Relaxed structures: Ia-3 Sc2O3(100) on Aea2 Si2CN4(100)

1 cell of Sc2O3(100) on 3 of Si2CN4(100), with [010] along [01-3]; the film is strained by +4.2% and +0.1% in the plane and −1.9% along its normal. The learned potential PET-MAD placed the film on the substrate, for up to three pairs of terminations. DFT then relaxed up to 6 Å on each side of the interface, with the rest of the substrate held and the rest of the film rigid, and the same atoms of each slab alone.

The interface (21 C, 84 N, 96 O, 64 Sc and 42 Si atoms), relaxed in r2SCAN+rVV10:
307
Lattice="7.2527 6.9684 0 -7.2527 6.9684 0 0 0 53.76" pbc="T T F"
N -0.733 2.68 7.338
N -3.151 9.649 7.338
N 1.685 9.649 7.338
Si -2.223 2.332 7.832
N -4.987 5.424 7.825
N -0.152 5.425 7.825
N 4.683 5.424 7.825
C -5.122 6.603 7.795
C -0.287 6.603 7.795
C 4.548 6.603 7.795
N -5.366 7.804 7.764
N -0.531 7.804 7.764
N 4.304 7.804 7.764
Si -4.64 9.3 7.832
Si 0.195 9.3 7.832
Si -0.022 3.79 8.354
Si -2.439 10.758 8.354
Si 2.396 10.758 8.354
N -3.172 3.497 8.631
N 1.663 3.497 8.631
N -0.755 10.465 8.631
N -0.738 3.741 9.97
N -3.155 10.709 9.97
N 1.68 10.709 9.97
Si -2.417 4.102 10.089
Si 2.419 4.102 10.089
Si 0.001 11.07 10.089
N -2.688 5.763 10.272
N 2.147 5.763 10.272
N -0.27 12.732 10.272
C -2.635 6.93 10.571
C 2.201 6.93 10.571
C 7.036 6.93 10.571
N -0.228 1.131 10.858
N -2.646 8.1 10.858
N 2.189 8.1 10.858
Si 0.004 2.788 11.197
Si -2.413 9.756 11.197
Si 2.422 9.756 11.197
N -3.163 3.189 11.357
N 1.672 3.189 11.357
N -0.746 10.158 11.357
N -0.737 3.167 12.708
N -3.154 10.136 12.708
N 1.681 10.136 12.708
Si -2.412 2.816 12.862
Si 2.423 2.816 12.862
Si 0.005 9.784 12.862
N -5.109 8.164 13.247
N -0.274 8.164 13.247
N 4.561 8.164 13.247
C -5.077 6.968 13.388
C -0.242 6.968 13.388
C 4.593 6.968 13.388
N -5.109 5.772 13.529
N -0.274 5.772 13.529
N 4.561 5.772 13.529
Si 0.005 4.153 13.914
Si -2.412 11.121 13.914
Si 2.423 11.121 13.914
N -3.154 3.801 14.068
N 1.681 3.801 14.068
N -0.737 10.769 14.068
N -0.737 3.801 15.431
N -3.154 10.769 15.431
N 1.681 10.769 15.431
Si -2.412 4.153 15.586
Si 2.423 4.153 15.586
Si 0.005 11.121 15.586
N -2.692 5.772 15.97
N 2.144 5.772 15.97
N -0.274 12.741 15.97
C -2.66 6.968 16.111
C 2.175 6.968 16.111
C 7.01 6.968 16.111
N -0.274 1.196 16.253
N -2.692 8.164 16.253
N 2.144 8.164 16.253
Si 0.005 2.816 16.637
Si -2.412 9.784 16.637
Si 2.423 9.784 16.637
N -3.154 3.167 16.792
N 1.681 3.167 16.792
N -0.737 10.136 16.792
N -0.737 3.167 18.155
N -3.154 10.136 18.155
N 1.681 10.136 18.155
Si -2.412 2.816 18.309
Si 2.423 2.816 18.309
Si 0.005 9.784 18.309
N -5.109 8.164 18.694
N -0.274 8.164 18.694
N 4.561 8.164 18.694
C -5.077 6.968 18.835
C -0.242 6.968 18.835
C 4.593 6.968 18.835
N -5.109 5.772 18.976
N -0.274 5.772 18.976
N 4.561 5.772 18.976
Si 0.005 4.153 19.361
Si -2.412 11.121 19.361
Si 2.423 11.121 19.361
N -3.154 3.801 19.515
N 1.681 3.801 19.515
N -0.737 10.769 19.515
N -0.739 3.785 20.837
N -3.142 10.739 20.913
N 1.651 10.739 20.851
Si 2.437 4.135 21.039
Si -2.408 4.176 21.03
Si -0.02 11.119 21.044
N 2.18 5.778 21.365
N -0.248 12.761 21.413
N -2.691 5.811 21.482
C 2.128 6.95 21.595
C 7.052 6.98 21.617
C -2.664 7 21.745
N -0.198 1.196 21.845
N 2.006 8.125 21.843
N -2.696 8.173 22.036
Si 2.395 9.744 22.033
Si 0.034 2.869 22.082
N -3.183 3.105 22.155
N 1.724 3.209 22.298
Si -2.454 9.873 22.269
N -0.76 10.159 22.294
N -0.825 3.422 23.423
N 1.651 10.292 23.511
Si -2.444 3.023 23.726
Si -0.01 9.972 23.835
N -3.138 10.401 23.823
Si 2.42 3.023 23.918
N -4.831 8.235 24.206
Si 2.554 11.442 24.309
C -5.114 7.11 24.378
N -5.51 5.929 24.55
N -0.2 5.95 24.55
N 4.888 6.046 24.528
C -0.102 7.137 24.512
C 4.757 7.226 24.507
N 4.598 8.459 24.529
N -0.011 8.371 24.556
N -3.216 4.116 24.772
Si -0.115 4.225 24.774
N 1.412 3.601 25.086
N -0.559 10.956 25.083
Si -2.248 11.343 25.129
O -1.082 3.613 25.914
Sc 0.517 12.629 26.501
Sc 4.409 9.498 26.605
O 4.512 4.466 26.663
Sc 0.315 9.331 26.74
Sc 0.473 2.558 26.858
O 0 0.47 27.063
O 2.481 9.781 27.168
O -5.013 5.886 27.433
O 4.159 7.691 27.411
O -1.546 9.095 27.367
O 0.542 4.56 27.623
O 0.232 11.116 27.833
O 2.111 2.326 27.95
O 0.634 7.779 27.931
O -1.316 2.547 28.099
Sc -1.74 10.837 28.466
Sc 2.534 7.92 28.632
Sc 2.168 4.216 28.665
Sc -5.177 7.457 28.737
Sc 5.8 7.596 28.66
Sc 2.23 11.206 28.7
Sc -1.212 7.786 28.799
Sc -0.927 4.323 28.901
O -3.055 4.159 29.492
O 5.929 5.713 29.532
O 2.252 6.098 29.599
O -3.268 7.718 29.559
O 0.346 0.95 29.92
O 3.936 3.929 29.872
O 1.979 9.521 29.943
O -1.084 6.044 30.03
O -1.034 9.362 29.985
O 0.672 3.863 30.064
O -5.195 5.807 30.14
O 4.222 7.867 30.095
Sc -3.158 5.922 30.714
Sc 4.105 5.897 30.719
Sc 0.177 13.12 31.045
Sc 0.796 5.703 31.115
Sc -2.899 9.176 31.072
Sc 3.824 9.648 31.066
Sc 0.491 9.43 31.422
Sc 0.479 2.387 31.47
O -1.574 2.299 32.077
O 2.541 2.571 32.078
O 0.343 7.424 32.118
O 0.622 11.383 32.118
O -3.26 4.486 32.222
O 2.619 5.845 32.222
O 5.599 5.995 32.221
O -3.027 7.354 32.221
O 0.621 0.624 32.609
O 0.345 4.247 32.609
O 2.355 9.258 32.58
O -1.39 9.55 32.581
Sc -1.592 3.94 33.473
Sc 2.298 4.179 33.488
Sc 2.034 7.426 33.503
Sc -1.33 7.663 33.488
Sc 5.925 7.662 33.488
Sc -4.694 7.901 33.474
Sc 2.296 11.147 33.487
Sc -1.068 11.384 33.503
O 4.247 4.108 34.367
O -1.271 5.773 34.397
O -5.014 6.066 34.396
O 3.971 7.731 34.366
O -1.008 2.36 34.755
O 1.973 2.511 34.755
O 0.366 7.971 34.754
O 0.6 10.838 34.755
O -3.286 3.939 34.858
O 2.052 5.786 34.899
O 6.167 6.055 34.898
O -3.003 7.9 34.858
Sc 4.111 5.92 35.538
Sc -3.143 5.919 35.566
Sc 0.218 6.165 35.9
Sc 4.376 9.159 35.903
Sc -3.409 9.649 35.904
Sc 0.75 12.645 35.9
Sc 0.483 2.437 36.238
Sc 0.485 9.406 36.266
O 0.343 0.456 36.946
O 0.622 4.415 36.946
O -1.574 9.267 36.905
O 2.541 9.54 36.906
O 3.993 4.486 37.049
O -4.633 5.845 37.05
O -1.654 5.995 37.049
O 4.226 7.354 37.049
O 2.355 2.29 37.408
O -1.39 2.582 37.409
O 0.621 7.593 37.437
O 0.345 11.216 37.437
Sc 2.296 4.179 38.315
Sc -1.068 4.416 38.331
Sc -5.219 7.426 38.331
Sc -1.328 7.662 38.316
Sc 5.923 7.663 38.316
Sc 2.559 7.901 38.302
Sc -1.592 10.909 38.301
Sc 2.298 11.148 38.316
O -3.005 4.108 39.195
O 5.982 5.773 39.225
O 2.239 6.066 39.224
O -3.281 7.731 39.194
O 0.366 1.003 39.582
O 0.6 3.869 39.583
O -1.008 9.329 39.583
O 1.973 9.48 39.583
O 3.967 3.939 39.686
O -5.2 5.786 39.727
O -1.086 6.055 39.726
O 4.25 7.9 39.686
Sc -3.147 5.932 40.341
Sc 4.11 5.899 40.396
Sc 0.76 5.674 40.709
Sc -2.867 9.174 40.739
Sc 3.79 9.639 40.721
Sc 0.233 13.082 40.711
Sc 0.509 2.397 41.095
Sc 0.496 9.487 41.056
O 2.528 2.554 41.735
O 0.367 7.47 41.689
O -1.556 2.264 41.844
O -3.271 4.476 41.79
O 5.614 5.965 41.832
O 0.67 11.409 41.78
O 2.58 5.772 41.911
O -3 7.375 41.86
O 2.363 9.25 42.196
O -1.385 9.616 42.224
O 0.353 4.183 42.288
O -6.617 7.542 42.258
Sc -1.746 4 42.937
Sc 5.884 7.485 43.024
Sc 2.207 4.11 43.124
Sc 1.99 7.493 43.092
Sc -4.696 7.739 43.105
Sc -1.245 7.758 43.057
Sc 2.287 11.095 43.386
Sc -0.82 11.353 43.35
O -1.267 5.783 43.801
O 3.93 7.544 43.788
O -4.667 6.038 44.077
O 0.651 10.716 44.339
O -2.919 11.063 44.253
O 2.111 2.401 44.418
O -3.059 3.866 44.426
O 0.401 7.794 44.351
O 6.044 6.164 44.536
O -2.778 7.948 44.542
O 2.053 5.543 44.758
Sc 4.128 6.025 44.914
Sc -2.867 5.758 45.103
Sc 0.097 6.126 45.276
Sc -3.479 9.511 45.286
O -1.428 5.985 46.445

The strained slab of Ia-3 Sc2O3(100) alone (96 O and 64 Sc atoms), relaxed in r2SCAN+rVV10:
160
Lattice="7.2527 6.9684 0 -7.2527 6.9684 0 0 0 34.56" pbc="T T F"
O -1.212 2.367 6.736
Sc 4.508 9.176 7.893
Sc 0.835 12.765 7.899
Sc 0.225 2.582 8.077
Sc 0.492 9.293 8.268
O 2.568 9.766 8.441
O 0.134 0.393 8.64
O -1.42 9.157 8.644
O 0.42 4.482 8.755
O 3.977 4.597 8.845
O -4.756 5.942 8.761
O 4.217 7.519 8.842
O 0.29 11.222 8.952
O 2.021 2.307 9.111
O -1.373 2.561 9.372
O 0.687 7.78 9.399
Sc 2.333 4.222 9.795
Sc -1.799 10.934 9.843
Sc -5.196 7.569 10.069
Sc 5.86 7.568 10.124
Sc -1.263 7.826 10.146
Sc 2.627 7.831 10.087
Sc 2.396 11.203 10.064
Sc -0.889 4.335 10.241
O -2.993 4.158 10.892
O -3.27 7.765 10.917
O 2.257 6.065 10.98
O -1.249 12.675 10.96
O 0.368 0.976 11.321
O -1.077 6.078 11.338
O -0.998 9.344 11.35
O 2.027 9.548 11.278
O 0.64 3.864 11.39
O 3.943 3.901 11.398
O -5.167 5.789 11.451
O 4.25 7.853 11.499
Sc 4.118 5.835 12.122
Sc -3.139 5.948 12.082
Sc 0.229 13.111 12.441
Sc 0.823 5.679 12.454
Sc -2.868 9.194 12.466
Sc 3.86 9.646 12.472
Sc 0.516 2.416 12.841
Sc 0.507 9.416 12.784
O -1.549 2.29 13.455
O 2.565 2.563 13.456
O 0.367 7.416 13.496
O 0.647 11.375 13.496
O -3.235 4.477 13.599
O 2.644 5.836 13.6
O 5.623 5.986 13.599
O -3.003 7.345 13.599
O 0.369 4.239 13.987
O -6.607 7.584 13.987
O 2.379 9.25 13.958
O -1.365 9.542 13.959
Sc -1.568 3.932 14.851
Sc 2.322 4.171 14.866
Sc 2.058 7.418 14.881
Sc -1.306 7.654 14.866
Sc 5.949 7.653 14.866
Sc -4.669 7.892 14.852
Sc 2.32 11.139 14.865
Sc -1.043 11.376 14.881
O 3.996 7.722 15.744
O -2.981 11.068 15.745
O -1.247 5.765 15.775
O -4.99 6.058 15.774
O -0.984 2.352 16.133
O 1.998 2.503 16.133
O 0.391 7.963 16.132
O 0.624 10.829 16.133
O -3.261 3.93 16.236
O -2.978 7.891 16.236
O 2.076 5.777 16.277
O 6.191 6.046 16.276
Sc -3.119 5.911 16.944
Sc 4.135 5.912 16.916
Sc 0.242 6.156 17.278
Sc 4.4 9.151 17.281
Sc -3.385 9.64 17.281
Sc 0.774 12.636 17.278
Sc 0.508 2.428 17.616
Sc 0.509 9.397 17.644
O 0.367 0.447 18.324
O 0.647 4.406 18.324
O -1.549 9.259 18.282
O 2.565 9.531 18.284
O 4.017 4.477 18.427
O -4.609 5.836 18.427
O -1.63 5.986 18.427
O 4.25 7.345 18.427
O -1.365 2.573 18.787
O 0.646 7.584 18.814
O -4.873 9.25 18.786
O 0.369 11.207 18.815
Sc 2.32 4.17 19.693
Sc -1.043 4.407 19.709
Sc -5.195 7.418 19.709
Sc -1.303 7.653 19.694
Sc 5.947 7.654 19.694
Sc 2.583 7.892 19.68
Sc -1.568 10.9 19.679
Sc 2.322 11.139 19.694
O -2.981 4.099 20.573
O 2.263 6.058 20.602
O -3.257 7.722 20.572
O -1.247 12.733 20.603
O 0.391 0.994 20.96
O 0.624 3.861 20.96
O -0.984 9.32 20.961
O 1.997 9.471 20.96
O 3.991 3.93 21.064
O -5.176 5.777 21.105
O -1.062 6.046 21.104
O 4.274 7.891 21.064
Sc -3.123 5.923 21.719
Sc 4.134 5.89 21.774
Sc 0.784 5.665 22.087
Sc -2.842 9.166 22.117
Sc 3.814 9.63 22.098
Sc 0.258 13.073 22.089
Sc 0.52 9.478 22.433
Sc 0.534 2.388 22.472
O 2.552 2.545 23.113
O 0.391 7.461 23.066
O -1.532 2.256 23.222
O -3.247 4.468 23.168
O 5.638 5.956 23.21
O -2.976 7.366 23.238
O 0.694 11.401 23.158
O 2.604 5.764 23.289
O -6.593 7.533 23.636
O 2.387 9.242 23.574
O -1.361 9.607 23.602
O 0.378 4.174 23.666
Sc -1.722 3.992 24.315
Sc 5.908 7.477 24.402
Sc -1.22 7.749 24.435
Sc 2.231 4.101 24.502
Sc 2.015 7.484 24.47
Sc -4.672 7.731 24.483
Sc -0.795 11.344 24.728
Sc 2.311 11.086 24.764
O -1.243 5.775 25.179
O 3.955 7.536 25.166
O -4.643 6.03 25.454
O -2.895 11.055 25.631
O 0.426 7.786 25.729
O 0.675 10.707 25.717
O 2.135 2.393 25.796
O -3.035 3.857 25.804
O 6.068 6.155 25.914
O -2.754 7.939 25.92
O 2.078 5.535 26.136
Sc 4.153 6.016 26.292
Sc -2.842 5.749 26.481
Sc 0.121 6.118 26.654
Sc -3.455 9.502 26.664
O -1.403 5.977 27.823

The strained slab of Ia-3 Sc2O3(100) alone (96 O and 64 Sc atoms), relaxed in r2SCAN+rVV10:
160
Lattice="7.2527 6.9684 0 -7.2527 6.9684 0 0 0 34.56" pbc="T T F"
O -3.517 3.836 6.709
O -0.136 3.915 6.708
Sc -1.826 3.875 7.744
Sc 1.354 4.106 7.841
Sc 2.245 10.611 7.843
Sc -1.828 10.842 8.232
O 3.338 3.531 8.499
O 0.261 11.184 8.501
O -1.893 1.951 8.79
O -1.761 5.797 8.79
O 1.684 5.819 8.774
O 1.916 8.896 8.773
O 5.247 5.424 9.348
O -1.648 9.291 9.348
O 0.08 3.78 9.359
O -3.734 3.967 9.36
Sc -0.05 5.723 9.933
Sc 3.649 8.992 9.932
Sc 3.253 5.429 10.008
Sc 0.346 9.287 10.007
Sc -3.55 9.22 10.134
Sc -0.103 12.464 10.134
Sc -0.495 2.086 10.166
Sc -3.159 5.661 10.167
O 1.708 2.16 10.891
O -5.362 5.588 10.892
O 3.672 7.173 10.971
O -0.073 7.543 10.971
O -0.289 0.277 11.276
O 3.906 3.799 11.334
O -3.364 7.471 11.276
O -0.307 10.917 11.335
O -2.029 2.451 11.403
O -1.623 5.296 11.403
O 1.671 5.404 11.449
O 1.928 9.312 11.449
Sc -5.453 7.358 12.011
Sc 1.8 7.359 12.131
Sc 2.041 3.639 12.447
Sc -1.516 7.129 12.449
Sc 5.115 7.588 12.449
Sc 1.559 11.077 12.447
Sc -1.827 10.842 12.81
Sc -1.826 3.874 12.884
O -3.883 3.737 13.455
O 0.231 4.01 13.456
O 5.566 5.853 13.497
O -1.966 8.863 13.497
O -5.569 5.924 13.6
O 0.31 7.283 13.6
O 3.289 7.433 13.6
O -5.336 8.792 13.599
O -1.688 2.062 13.987
O 3.554 4.02 13.96
O -1.964 5.686 13.987
O 0.046 10.697 13.959
Sc 0.25 2.37 14.852
Sc -3.901 5.378 14.851
Sc -0.011 5.617 14.866
Sc 3.876 5.854 14.881
Sc -0.276 8.864 14.881
Sc -3.639 9.101 14.867
Sc 3.616 9.1 14.867
Sc -0.013 12.585 14.866
O 1.938 5.546 15.745
O 1.662 9.169 15.744
O -0.07 0.536 15.774
O -3.58 7.211 15.775
O -3.317 3.798 16.134
O -0.336 3.949 16.133
O -1.943 9.409 16.132
O -1.71 12.276 16.133
O 1.941 2.369 16.236
O -5.595 5.377 16.236
O -0.257 7.224 16.278
O 3.857 7.493 16.277
Sc -5.452 7.358 16.944
Sc 1.802 7.359 16.916
Sc 1.535 4.118 17.282
Sc 5.694 7.115 17.278
Sc -2.091 7.603 17.278
Sc 2.066 10.597 17.282
Sc -1.826 3.875 17.616
Sc -1.825 10.844 17.644
O -1.966 1.894 18.325
O 3.37 3.737 18.283
O -1.687 5.853 18.325
O 0.231 10.978 18.284
O 0.31 0.314 18.428
O 1.684 5.924 18.428
O -3.963 7.433 18.427
O 1.916 8.792 18.427
O 0.046 3.728 18.787
O -3.699 4.02 18.787
O 5.288 5.686 18.815
O -1.688 9.031 18.815
Sc -0.276 1.896 19.709
Sc 3.351 5.378 19.679
Sc -0.013 5.617 19.693
Sc -3.377 5.854 19.709
Sc -3.637 9.1 19.694
Sc 3.613 9.101 19.695
Sc 0.25 9.339 19.68
Sc -0.011 12.586 19.694
O 1.662 2.2 20.572
O -5.314 5.546 20.573
O 3.673 7.211 20.603
O -0.07 7.505 20.602
O -1.943 2.441 20.96
O 3.935 3.798 20.961
O -1.709 5.308 20.961
O -0.336 10.918 20.961
O -0.257 0.255 21.105
O 1.658 5.377 21.064
O -3.395 7.493 21.105
O 1.941 9.338 21.064
Sc -5.453 7.359 21.677
Sc 1.8 7.358 21.748
Sc 2.113 3.644 22.103
Sc -1.587 7.127 22.108
Sc 5.188 7.59 22.109
Sc 1.487 11.073 22.103
Sc -1.827 10.842 22.424
Sc -1.826 3.875 22.543
O 5.55 5.82 23.111
O -1.954 8.895 23.114
O -5.657 5.928 23.155
O 0.274 7.285 23.232
O 3.323 7.433 23.232
O -5.251 8.788 23.155
O -3.912 3.76 23.288
O 0.259 3.989 23.286
O 3.55 4.06 23.586
O 0.048 10.656 23.587
O -1.731 2.106 23.671
O -1.921 5.645 23.669
Sc 0.465 2.179 24.39
Sc -4.121 5.57 24.39
Sc 0.068 5.731 24.42
Sc 3.531 8.987 24.42
Sc 3.973 5.797 24.549
Sc -0.378 8.919 24.549
Sc -3.682 9.215 24.624
Sc 0.025 12.467 24.627
O -0.094 0.477 25.196
O 1.978 5.793 25.209
O -3.562 7.269 25.201
O 1.621 8.922 25.211
O 1.864 2.308 25.77
O -5.52 5.438 25.769
O 5.534 5.418 25.791
O -1.939 9.299 25.789
O -0.282 7.012 26.079
O 3.884 7.705 26.076
Sc 1.798 7.357 26.305
Sc 5.875 7.145 26.698
Sc -2.281 7.575 26.703
Sc -5.455 7.362 26.808
O 0.099 0.377 27.845
O -3.759 7.377 27.849
